Relaxed structures: P63/mmc V2AlC(10-10) on Pnma LaAsTe(101)

3 cells of V2AlC(10-10) on 2 of LaAsTe(101), with [1-210] along [010]; the film is strained by −0.5% and −3.1% in the plane and +1.0% along its normal. The learned potential PET-MAD placed the film on the substrate, for up to three pairs of terminations. DFT then relaxed up to 6 Å on each side of the interface, with the rest of the substrate held and the rest of the film rigid, and the same atoms of each slab alone.

The interface (30 Al, 32 As, 30 C, 32 La, 32 Te and 60 V atoms), relaxed in r2SCAN+rVV10:
216
Lattice="8.3667 0 0 0 13.0274 0 0 0 51.2" pbc="T T F"
Te 3.124 1.297 6.705
Te 7.308 1.297 6.705
La 1.031 3.659 7.23
La 5.215 3.659 7.23
Te 1.055 6.737 7.944
Te 5.239 6.737 7.944
As 3.126 10.321 8.766
As 7.309 10.321 8.766
La 1.04 12.833 8.805
La 5.223 12.833 8.805
As 3.119 4.44 9.332
As 7.302 4.44 9.332
As 1.038 2.943 10.015
As 5.221 2.943 10.015
La 3.142 7.63 10.244
La 7.326 7.63 10.244
As 1.037 10.194 10.294
As 5.221 10.194 10.294
Te 3.135 0.506 11.172
Te 7.319 0.506 11.172
La 3.138 3.692 12.305
La 7.321 3.692 12.305
Te 1.046 6.168 12.362
Te 5.229 6.168 12.362
Te 3.138 9.535 13.096
Te 7.321 9.535 13.096
La 1.046 12.012 13.153
La 5.229 12.012 13.153
Te 1.046 2.138 14.255
Te 5.229 2.138 14.255
As 3.138 5.563 15.072
As 7.321 5.563 15.072
La 1.046 8.066 15.111
La 5.229 8.066 15.111
As 3.138 12.712 15.557
As 7.321 12.712 15.557
As 1.046 11.23 16.182
As 5.229 11.23 16.182
La 3.138 2.849 16.628
La 7.321 2.849 16.628
As 1.046 5.352 16.667
As 5.229 5.352 16.667
Te 3.138 8.777 17.483
Te 7.321 8.777 17.483
Te 1.046 1.379 18.643
Te 5.229 1.379 18.643
La 3.138 11.931 18.586
La 7.321 11.931 18.586
Te 3.138 4.747 19.377
Te 7.321 4.747 19.377
La 1.046 7.223 19.434
La 5.229 7.223 19.434
Te 1.046 10.376 20.536
Te 5.229 10.376 20.536
As 3.138 0.774 21.353
As 7.321 0.774 21.353
La 1.046 3.278 21.392
La 5.229 3.278 21.392
As 3.138 7.924 21.838
As 7.321 7.924 21.838
As 1.046 6.442 22.463
As 5.229 6.442 22.463
As 1.046 0.564 22.948
As 5.229 0.564 22.948
La 3.138 11.088 22.909
La 7.321 11.088 22.909
Te 3.138 3.989 23.765
Te 7.321 3.989 23.765
La 3.138 7.142 24.867
La 7.321 7.142 24.867
Te 1.046 9.618 24.924
Te 5.229 9.618 24.924
La 1.046 2.435 25.715
La 5.229 2.435 25.715
Te 3.138 12.986 25.658
Te 7.321 12.986 25.658
Te 1.047 5.624 26.855
Te 5.23 5.668 26.858
La 1.046 11.415 27.53
As 2.985 9.078 27.79
As 7.476 9.078 27.79
La 5.23 11.24 27.752
As 3.152 3.254 28.065
As 7.308 3.253 28.065
As 5.23 1.741 28.688
As 1.047 1.824 28.692
La 3.159 6.425 29.22
La 7.302 6.424 29.22
As 1.047 8.84 29.421
Te 2.997 12.515 29.912
Te 7.464 12.515 29.912
As 5.232 8.487 30.216
La 3.146 2.486 31.045
La 7.314 2.486 31.046
Te 1.047 4.89 31.139
Te 5.23 4.868 31.362
Al 2.408 10.29 31.52
Al 8.058 10.291 31.52
Al 5.232 10.47 31.566
V 1.049 8.094 32.11
V 1.049 12.623 32.151
V 3.835 8.252 32.351
V 6.629 8.252 32.351
V 3.842 12.476 32.447
V 6.622 12.476 32.448
C 5.232 0.742 32.93
C 2.472 7.013 32.928
C 7.993 7.013 32.928
C 2.442 0.73 32.994
C 8.022 0.73 32.994
C 5.232 7.164 33.107
V 1.049 5.953 33.791
Al 1.049 10.363 33.846
V 3.871 5.987 33.857
V 6.594 5.987 33.857
V 1.049 1.688 33.956
V 3.853 1.668 34.024
V 6.612 1.667 34.025
Al 3.844 10.331 33.983
Al 6.621 10.33 33.983
Al 2.454 3.828 34.708
Al 8.011 3.828 34.708
V 2.417 8.185 34.693
V 8.048 8.185 34.694
V 2.436 12.486 34.723
V 8.028 12.486 34.723
Al 5.233 3.819 34.76
V 5.233 8.218 34.8
V 5.232 12.471 34.773
C 1.049 0.589 35.599
C 3.831 0.567 35.626
C 6.634 0.567 35.627
C 1.049 7.041 35.556
C 3.832 7.068 35.575
C 6.634 7.068 35.575
V 5.233 5.945 36.448
V 2.444 5.95 36.415
V 8.021 5.95 36.415
Al 2.429 10.326 36.38
Al 5.233 10.335 36.43
Al 8.036 10.326 36.38
V 2.438 1.7 36.467
V 5.232 1.694 36.488
V 8.027 1.7 36.467
V 1.05 8.188 37.239
V 3.829 8.194 37.25
V 6.636 8.194 37.25
V 1.049 12.465 37.242
Al 1.049 3.825 37.279
Al 3.835 3.821 37.285
Al 6.63 3.821 37.285
V 3.833 12.455 37.253
V 6.632 12.455 37.253
C 2.443 0.553 38.116
C 5.232 0.553 38.116
C 8.021 0.553 38.116
C 2.444 7.066 38.117
C 5.233 7.066 38.117
C 8.022 7.066 38.117
Al 1.05 10.323 38.914
Al 3.839 10.323 38.914
Al 6.628 10.323 38.914
V 1.049 1.675 38.974
V 3.838 1.675 38.974
V 6.627 1.675 38.974
V 1.051 5.946 38.975
V 3.84 5.946 38.975
V 6.629 5.946 38.975
V 2.444 8.226 39.747
V 5.233 8.226 39.747
V 8.022 8.226 39.747
V 2.445 12.422 39.748
V 5.233 12.422 39.748
V 8.022 12.422 39.748
Al 2.444 3.808 39.799
Al 5.233 3.808 39.799
Al 8.022 3.808 39.799
C 1.05 0.502 40.608
C 3.839 0.502 40.608
C 6.628 0.502 40.608
C 1.05 7.119 40.61
C 3.839 7.119 40.61
C 6.628 7.119 40.61
Al 2.447 10.322 41.405
Al 5.236 10.322 41.405
Al 8.025 10.322 41.405
V 2.445 1.648 41.465
V 5.234 1.648 41.465
V 8.023 1.648 41.465
V 2.447 5.969 41.463
V 5.236 5.969 41.463
V 8.025 5.969 41.463
Al 1.05 3.808 42.245
Al 3.839 3.808 42.245
Al 6.628 3.808 42.245
V 1.052 8.212 42.256
V 3.841 8.212 42.256
V 6.63 8.212 42.256
V 1.052 12.428 42.251
V 3.841 12.428 42.251
V 6.63 12.428 42.251
C 2.446 0.399 43.211
C 5.235 0.399 43.211
C 8.024 0.399 43.211
C 2.447 7.212 43.214
C 5.236 7.212 43.214
C 8.025 7.212 43.214
V 1.053 1.638 43.753
V 3.842 1.638 43.753
V 6.631 1.638 43.753
V 1.055 5.974 43.752
V 3.844 5.974 43.752
V 6.633 5.974 43.752
Al 2.446 3.805 44.592
Al 5.235 3.805 44.592
Al 8.023 3.805 44.592

The strained slab of P63/mmc V2AlC(10-10) alone (30 Al, 30 C and 60 V atoms), relaxed in r2SCAN+rVV10:
120
Lattice="8.3667 0 0 0 13.0274 0 0 0 26.88" pbc="T T F"
Al 2.444 10.365 6.783
Al 5.233 10.365 6.783
Al 8.022 10.365 6.783
V 1.05 8.25 7.731
V 3.839 8.25 7.731
V 6.628 8.25 7.731
V 1.05 12.48 7.73
V 3.839 12.48 7.73
V 6.628 12.48 7.73
C 2.444 0.708 8.277
C 5.233 0.708 8.277
C 8.022 0.708 8.277
C 2.445 6.995 8.278
C 5.233 6.995 8.278
C 8.022 6.995 8.278
V 1.05 1.697 9.247
V 3.839 1.697 9.247
V 6.628 1.697 9.247
V 1.05 6.006 9.249
V 3.839 6.006 9.249
V 6.628 6.006 9.249
Al 1.049 10.365 9.278
Al 3.838 10.365 9.278
Al 6.627 10.365 9.278
Al 2.444 3.852 10.054
Al 5.233 3.852 10.054
Al 8.022 3.852 10.054
V 2.444 8.21 10.067
V 5.233 8.21 10.067
V 8.022 8.21 10.067
V 2.444 12.521 10.066
V 5.233 12.521 10.066
V 8.022 12.521 10.066
C 1.049 0.625 10.92
C 3.838 0.625 10.92
C 6.627 0.625 10.92
C 1.05 7.078 10.921
C 3.839 7.078 10.921
C 6.628 7.078 10.921
Al 2.444 10.365 11.716
Al 5.233 10.365 11.716
Al 8.022 10.365 11.716
V 2.444 1.736 11.78
V 5.232 1.736 11.78
V 8.021 1.736 11.78
V 2.444 5.968 11.781
V 5.233 5.968 11.781
V 8.022 5.968 11.781
Al 1.05 3.852 12.614
Al 3.839 3.852 12.614
Al 6.628 3.852 12.614
V 1.05 8.226 12.567
V 3.839 8.226 12.567
V 6.627 8.226 12.567
V 1.049 12.505 12.567
V 3.838 12.505 12.567
V 6.627 12.505 12.567
C 2.443 0.595 13.441
C 5.232 0.595 13.441
C 8.021 0.595 13.441
C 2.444 7.108 13.442
C 5.233 7.108 13.442
C 8.022 7.108 13.442
Al 1.05 10.365 14.239
Al 3.839 10.365 14.239
Al 6.628 10.365 14.239
V 1.049 1.717 14.299
V 3.838 1.717 14.299
V 6.627 1.717 14.299
V 1.051 5.988 14.3
V 3.84 5.988 14.3
V 6.629 5.988 14.3
Al 2.444 3.85 15.124
Al 5.233 3.85 15.124
Al 8.022 3.85 15.124
V 2.444 8.268 15.072
V 5.233 8.268 15.072
V 8.022 8.268 15.072
V 2.445 12.464 15.073
V 5.233 12.464 15.073
V 8.022 12.464 15.073
C 1.05 0.544 15.934
C 3.839 0.544 15.934
C 6.628 0.544 15.934
C 1.05 7.161 15.935
C 3.839 7.161 15.935
C 6.628 7.161 15.935
Al 2.447 10.364 16.73
Al 5.236 10.364 16.73
Al 8.025 10.364 16.73
V 2.445 1.69 16.79
V 5.234 1.69 16.79
V 8.023 1.69 16.79
V 2.447 6.011 16.788
V 5.236 6.011 16.788
V 8.025 6.011 16.788
Al 1.05 3.85 17.57
Al 3.839 3.85 17.57
Al 6.628 3.85 17.57
V 1.052 8.254 17.581
V 3.841 8.254 17.581
V 6.63 8.254 17.581
V 1.052 12.47 17.577
V 3.841 12.47 17.577
V 6.63 12.47 17.577
C 2.446 0.441 18.536
C 5.235 0.441 18.536
C 8.024 0.441 18.536
C 2.447 7.254 18.539
C 5.236 7.254 18.539
C 8.025 7.254 18.539
V 1.053 1.68 19.078
V 3.842 1.68 19.078
V 6.631 1.68 19.078
V 1.055 6.016 19.078
V 3.844 6.016 19.078
V 6.633 6.016 19.078
Al 2.446 3.847 19.917
Al 5.235 3.847 19.917
Al 8.023 3.847 19.917
